Relaxed structures from a DFT study of SiH3SiH2SiH2 adsorbed on Mo/Si-terminated tetragonal MoSi2(110)

They can include metastable forms and reference structures, such as a clean host or a free molecule. Learned potentials proposed many of the starting structures, and made any amorphous part.

A slab (H7Mo28Si59), relaxed in rev-vdW-DF2 with the first 42 atoms held:
94
Lattice="12.0174 0 0 -6.0044 10.4182 0 0 0 22.5" pbc="T T F"
Si 10.746 0.245 6
Mo 8.155 0.744 6
Si 5.564 1.243 6
Si 3.021 1.733 6
Mo 0.43 2.232 6
Si 9.857 2.732 6
Si 7.314 3.222 6
Mo 4.723 3.721 6
Si 2.132 4.22 6
Si -0.411 4.71 6
Mo -3.002 5.209 6
Si 6.424 5.708 6
Si 3.881 6.198 6
Mo 1.29 6.697 6
Si -1.301 7.197 6
Si -3.844 7.686 6
Mo 5.583 8.186 6
Si 2.992 8.685 6
Si 0.449 9.175 6
Mo -2.142 9.674 6
Si -4.733 10.173 6
Mo 0 0 8.274
Si 9.426 0.499 8.274
Si 6.884 0.989 8.274
Mo 4.293 1.488 8.274
Si 1.702 1.988 8.274
Si -0.841 2.477 8.274
Mo 8.585 2.977 8.274
Si 5.994 3.476 8.274
Si 3.451 3.966 8.274
Mo 0.86 4.465 8.274
Si -1.731 4.964 8.274
Si 7.744 5.454 8.274
Mo 5.153 5.953 8.274
Si 2.562 6.452 8.274
Si 0.019 6.942 8.274
Mo -2.572 7.441 8.274
Si 6.854 7.941 8.274
Si 4.312 8.431 8.274
Mo 1.721 8.93 8.274
Si -0.871 9.429 8.274
Si -3.413 9.919 8.274
Mo 8.156 0.74 10.51
Mo 0.426 2.216 10.525
Mo 4.726 3.74 10.532
Mo -2.991 5.226 10.547
Si 6.422 5.717 10.52
Mo 1.289 6.699 10.51
Si -3.842 7.699 10.542
Mo -2.137 9.669 10.519
Si 10.735 0.245 10.57
Si 5.568 1.247 10.56
Si 3.021 1.739 10.562
Si 9.861 2.728 10.575
Si 7.313 3.212 10.578
Si 2.133 4.216 10.569
Si -0.407 4.705 10.563
Si 3.858 6.204 10.558
Si -1.276 7.199 10.561
Mo 5.578 8.185 10.563
Si 2.983 8.69 10.568
Si 0.441 9.18 10.569
Si -4.717 10.174 10.566
Mo 4.293 1.496 12.7
Mo 8.592 2.981 12.727
Mo 0.861 4.442 12.707
Si 7.646 5.329 12.741
Mo -2.573 7.455 12.732
Mo 1.703 8.937 12.71
Si 9.377 0.517 12.847
Si 6.911 0.983 12.824
Si 1.69 2.006 12.833
Si -0.809 2.476 12.838
Si 3.46 3.946 12.834
Si -1.708 4.949 12.846
Mo 5.147 5.95 12.786
Si 2.497 6.45 12.84
Si 0.06 6.932 12.843
Si 6.901 7.955 12.848
Si 4.243 8.424 12.829
Si -0.897 9.453 12.848
Si -3.347 9.97 12.83
Mo 6.017 10.398 12.785
Si 5.936 3.43 12.87
H 4.696 5.723 14.482
H -0.075 0.392 14.554
H -2.469 7.6 14.572
Si -3.24 6.079 14.721
Si 6.384 6.481 14.917
Si 6.365 9.149 14.968
H -4.443 9.453 15.803
H -2.528 5.53 15.918
H 5.193 8.848 15.862
H 5.89 6.265 16.328

A slab (H7Mo28Si59), relaxed in rev-vdW-DF2 with the first 42 atoms held:
94
Lattice="12.0174 0 0 -6.0044 10.4182 0 0 0 22.5" pbc="T T F"
Si 10.746 0.245 6
Mo 8.155 0.744 6
Si 5.564 1.243 6
Si 3.021 1.733 6
Mo 0.43 2.232 6
Si 9.857 2.732 6
Si 7.314 3.222 6
Mo 4.723 3.721 6
Si 2.132 4.22 6
Si -0.411 4.71 6
Mo -3.002 5.209 6
Si 6.424 5.708 6
Si 3.881 6.198 6
Mo 1.29 6.697 6
Si -1.301 7.197 6
Si -3.844 7.686 6
Mo 5.583 8.186 6
Si 2.992 8.685 6
Si 0.449 9.175 6
Mo -2.142 9.674 6
Si -4.733 10.173 6
Mo 0 0 8.274
Si 9.426 0.499 8.274
Si 6.884 0.989 8.274
Mo 4.293 1.488 8.274
Si 1.702 1.988 8.274
Si -0.841 2.477 8.274
Mo 8.585 2.977 8.274
Si 5.994 3.476 8.274
Si 3.451 3.966 8.274
Mo 0.86 4.465 8.274
Si -1.731 4.964 8.274
Si 7.744 5.454 8.274
Mo 5.153 5.953 8.274
Si 2.562 6.452 8.274
Si 0.019 6.942 8.274
Mo -2.572 7.441 8.274
Si 6.854 7.941 8.274
Si 4.312 8.431 8.274
Mo 1.721 8.93 8.274
Si -0.871 9.429 8.274
Si -3.413 9.919 8.274
Mo 8.158 0.744 10.515
Si 3.018 1.723 10.542
Mo 4.726 3.702 10.548
Si 2.128 4.212 10.521
Mo 9.01 5.21 10.504
Mo 1.286 6.679 10.528
Mo 5.588 8.202 10.53
Mo -2.134 9.677 10.516
Si 10.737 0.247 10.572
Si 5.588 1.231 10.562
Mo 0.426 2.232 10.561
Si 9.85 2.732 10.565
Si 7.311 3.222 10.561
Si -0.435 4.711 10.556
Si 6.424 5.712 10.572
Si 3.884 6.212 10.572
Si -1.298 7.194 10.562
Si -3.846 7.685 10.57
Si 2.992 8.686 10.568
Si 0.448 9.169 10.57
Si -4.718 10.165 10.568
Mo 4.286 1.476 12.733
Mo 8.576 2.992 12.702
Si 3.41 4.124 12.748
Mo 5.147 5.969 12.72
Mo -2.56 7.435 12.707
Mo 1.715 8.921 12.715
Mo 0.013 0.01 12.787
Si 1.74 1.955 12.848
Si -0.901 2.496 12.832
Mo 0.856 4.465 12.782
Si -1.782 4.978 12.825
Si 7.773 5.455 12.831
Si 0.027 6.947 12.823
Si 6.831 7.919 12.85
Si 4.328 8.414 12.826
Si -0.885 9.431 12.833
Si -3.368 9.844 12.828
Si 9.373 0.512 12.855
Si 6.929 0.978 12.851
Si 6.011 3.501 12.857
Si 2.516 6.517 12.865
H 0.534 4.87 14.474
H 4.337 1.292 14.569
H 5.807 10.067 14.557
Si 4.174 2.992 14.729
Si 1.807 3.515 14.914
Si 0.804 1.035 14.969
H 1.824 0.31 15.797
H -0.165 1.747 15.873
H 5.039 3.234 15.926
H 1.413 3.901 16.32

A slab (H7Mo28Si59), relaxed in rev-vdW-DF2 with the first 42 atoms held:
94
Lattice="12.0174 0 0 -6.0044 10.4182 0 0 0 22.5" pbc="T T F"
Si 10.746 0.245 6
Mo 8.155 0.744 6
Si 5.564 1.243 6
Si 3.021 1.733 6
Mo 0.43 2.232 6
Si 9.857 2.732 6
Si 7.314 3.222 6
Mo 4.723 3.721 6
Si 2.132 4.22 6
Si -0.411 4.71 6
Mo -3.002 5.209 6
Si 6.424 5.708 6
Si 3.881 6.198 6
Mo 1.29 6.697 6
Si -1.301 7.197 6
Si -3.844 7.686 6
Mo 5.583 8.186 6
Si 2.992 8.685 6
Si 0.449 9.175 6
Mo -2.142 9.674 6
Si -4.733 10.173 6
Mo 0 0 8.274
Si 9.426 0.499 8.274
Si 6.884 0.989 8.274
Mo 4.293 1.488 8.274
Si 1.702 1.988 8.274
Si -0.841 2.477 8.274
Mo 8.585 2.977 8.274
Si 5.994 3.476 8.274
Si 3.451 3.966 8.274
Mo 0.86 4.465 8.274
Si -1.731 4.964 8.274
Si 7.744 5.454 8.274
Mo 5.153 5.953 8.274
Si 2.562 6.452 8.274
Si 0.019 6.942 8.274
Mo -2.572 7.441 8.274
Si 6.854 7.941 8.274
Si 4.312 8.431 8.274
Mo 1.721 8.93 8.274
Si -0.871 9.429 8.274
Si -3.413 9.919 8.274
Si 10.739 0.244 10.534
Mo 0.427 2.215 10.524
Mo 4.716 3.721 10.502
Mo 9.018 5.202 10.513
Mo 1.3 6.706 10.521
Mo 5.599 8.198 10.524
Mo -2.14 9.674 10.515
Mo 8.136 0.749 10.571
Si 5.554 1.253 10.573
Si 3.007 1.736 10.557
Si 9.865 2.734 10.579
Si 7.3 3.228 10.572
Si 2.132 4.223 10.562
Si -0.411 4.712 10.563
Si 6.436 5.702 10.569
Si 3.882 6.201 10.57
Si -1.288 7.195 10.568
Si -3.837 7.683 10.571
Si 3.015 8.674 10.561
Si 0.444 9.178 10.576
Si -4.72 10.165 10.56
Mo 4.259 1.506 12.706
Mo 0.861 4.468 12.712
Mo 5.16 5.946 12.709
Mo -2.554 7.436 12.716
Si 9.479 0.502 12.77
Si 1.674 1.995 12.821
Mo 8.616 2.994 12.786
Si 5.949 3.484 12.81
Si 3.472 3.981 12.808
Si -1.754 4.964 12.803
Si 7.788 5.459 12.848
Si 2.542 6.418 12.842
Si 0.071 6.954 12.825
Si 6.853 7.891 12.824
Si 4.346 8.38 12.849
Mo 1.757 8.914 12.778
Si -0.915 9.409 12.844
Si -3.391 9.924 12.825
Mo 6.009 10.394 12.781
Si 6.749 0.947 12.922
Si -0.784 2.503 12.86
H 0.59 0.024 14.474
H 1.393 8.776 14.536
H 8.886 2.883 14.635
Si 7.785 1.636 14.909
Si 2.651 9.869 15.122
Si 5.074 10.019 15.225
H 6.952 2.361 15.936
H 5.63 8.848 15.985
H 11.195 0.775 16.167
H 2.252 9.321 16.473

A slab (H7Mo28Si59), relaxed in rev-vdW-DF2 with the first 42 atoms held:
94
Lattice="12.0174 0 0 -6.0044 10.4182 0 0 0 22.5" pbc="T T F"
Si 10.746 0.245 6
Mo 8.155 0.744 6
Si 5.564 1.243 6
Si 3.021 1.733 6
Mo 0.43 2.232 6
Si 9.857 2.732 6
Si 7.314 3.222 6
Mo 4.723 3.721 6
Si 2.132 4.22 6
Si -0.411 4.71 6
Mo -3.002 5.209 6
Si 6.424 5.708 6
Si 3.881 6.198 6
Mo 1.29 6.697 6
Si -1.301 7.197 6
Si -3.844 7.686 6
Mo 5.583 8.186 6
Si 2.992 8.685 6
Si 0.449 9.175 6
Mo -2.142 9.674 6
Si -4.733 10.173 6
Mo 0 0 8.274
Si 9.426 0.499 8.274
Si 6.884 0.989 8.274
Mo 4.293 1.488 8.274
Si 1.702 1.988 8.274
Si -0.841 2.477 8.274
Mo 8.585 2.977 8.274
Si 5.994 3.476 8.274
Si 3.451 3.966 8.274
Mo 0.86 4.465 8.274
Si -1.731 4.964 8.274
Si 7.744 5.454 8.274
Mo 5.153 5.953 8.274
Si 2.562 6.452 8.274
Si 0.019 6.942 8.274
Mo -2.572 7.441 8.274
Si 6.854 7.941 8.274
Si 4.312 8.431 8.274
Mo 1.721 8.93 8.274
Si -0.871 9.429 8.274
Si -3.413 9.919 8.274
Si 10.76 0.246 10.542
Mo 8.179 0.754 10.525
Si 5.531 1.249 10.472
Mo 0.426 2.238 10.514
Mo 4.71 3.713 10.529
Mo 1.292 6.692 10.505
Mo 5.583 8.187 10.51
Si 2.995 1.74 10.561
Si 9.871 2.732 10.58
Si 7.3 3.236 10.575
Si 2.132 4.224 10.571
Si -0.417 4.713 10.582
Mo 9.014 5.2 10.556
Si 6.423 5.714 10.568
Si 3.875 6.204 10.563
Si -1.289 7.187 10.573
Si -3.845 7.686 10.576
Si 3.002 8.68 10.578
Si 0.456 9.156 10.563
Mo -2.139 9.673 10.57
Si -4.729 10.17 10.559
Si 6.766 1.023 12.561
Mo 0.014 0.01 12.693
Mo 0.871 4.47 12.715
Mo 5.15 5.972 12.707
Mo 1.722 8.977 12.713
Si 9.508 0.463 12.817
Mo 4.295 1.509 12.787
Si 1.662 2.011 12.839
Mo 8.523 2.917 12.796
Si 3.461 3.998 12.844
Si 7.741 5.43 12.835
Si 2.55 6.491 12.823
Si 0.082 6.913 12.822
Mo -2.563 7.43 12.805
Si 6.82 7.959 12.839
Si 4.352 8.437 12.847
Si -3.453 9.94 12.827
Si -0.795 2.474 12.854
Si 5.935 3.542 12.853
Si -1.765 4.92 12.879
Si -0.818 9.404 12.989
H 3.971 1.683 14.543
Si 7.964 0.981 14.607
H 8.237 2.742 14.621
H -2.849 7.132 14.591
Si 5.437 0.618 14.852
Si -1.775 8.428 14.996
H -0.755 7.708 15.825
H 8.602 0.737 15.943
H -2.674 9.235 15.883
H 5.039 0.713 16.309

A slab (H7Mo28Si59), relaxed in rev-vdW-DF2 with the first 42 atoms held:
94
Lattice="12.0174 0 0 -6.0044 10.4182 0 0 0 22.5" pbc="T T F"
Si 10.746 0.245 6
Mo 8.155 0.744 6
Si 5.564 1.243 6
Si 3.021 1.733 6
Mo 0.43 2.232 6
Si 9.857 2.732 6
Si 7.314 3.222 6
Mo 4.723 3.721 6
Si 2.132 4.22 6
Si -0.411 4.71 6
Mo -3.002 5.209 6
Si 6.424 5.708 6
Si 3.881 6.198 6
Mo 1.29 6.697 6
Si -1.301 7.197 6
Si -3.844 7.686 6
Mo 5.583 8.186 6
Si 2.992 8.685 6
Si 0.449 9.175 6
Mo -2.142 9.674 6
Si -4.733 10.173 6
Mo 0 0 8.274
Si 9.426 0.499 8.274
Si 6.884 0.989 8.274
Mo 4.293 1.488 8.274
Si 1.702 1.988 8.274
Si -0.841 2.477 8.274
Mo 8.585 2.977 8.274
Si 5.994 3.476 8.274
Si 3.451 3.966 8.274
Mo 0.86 4.465 8.274
Si -1.731 4.964 8.274
Si 7.744 5.454 8.274
Mo 5.153 5.953 8.274
Si 2.562 6.452 8.274
Si 0.019 6.942 8.274
Mo -2.572 7.441 8.274
Si 6.854 7.941 8.274
Si 4.312 8.431 8.274
Mo 1.721 8.93 8.274
Si -0.871 9.429 8.274
Si -3.413 9.919 8.274
Mo 8.158 0.767 10.529
Mo 0.437 2.253 10.537
Mo 4.726 3.719 10.521
Si -0.392 4.71 10.487
Si 6.404 5.718 10.545
Mo 1.292 6.676 10.534
Mo 5.58 8.184 10.506
Mo -2.146 9.665 10.527
Si 10.748 0.243 10.558
Si 5.568 1.243 10.569
Si 3.021 1.727 10.574
Si 9.861 2.722 10.577
Si 7.299 3.22 10.571
Si 2.152 4.213 10.565
Mo 8.997 5.202 10.569
Si 3.87 6.204 10.567
Si -1.282 7.213 10.564
Si -3.864 7.698 10.566
Si 2.993 8.69 10.56
Si 0.45 9.183 10.566
Si -4.726 10.168 10.574
Mo 4.299 1.483 12.709
Si -1.589 4.973 12.658
Mo 5.126 5.96 12.698
Mo 1.727 8.959 12.701
Mo 6.008 10.417 12.704
Si 9.419 0.458 12.811
Si 6.904 0.978 12.831
Si 1.699 1.944 12.848
Si 3.476 3.963 12.831
Mo 0.848 4.452 12.819
Si 7.63 5.451 12.803
Mo -2.555 7.403 12.757
Si 6.802 7.955 12.838
Si 4.322 8.424 12.827
Si -0.89 9.447 12.841
Si -0.808 2.401 12.854
Mo 8.623 2.998 12.854
Si 5.937 3.475 12.858
Si 2.541 6.484 12.863
Si 0.084 6.999 12.851
Si -3.373 9.903 12.868
H 8.1 2.44 14.469
H 1.338 4.346 14.532
Si -2.792 5.612 14.58
H -2.413 7.342 14.593
Si -0.505 4.344 14.966
Si 9.754 2.688 15.203
H 10.167 1.277 15.536
H 8.577 5.545 15.926
H -0.068 4.984 16.268
H 9.054 3.183 16.443
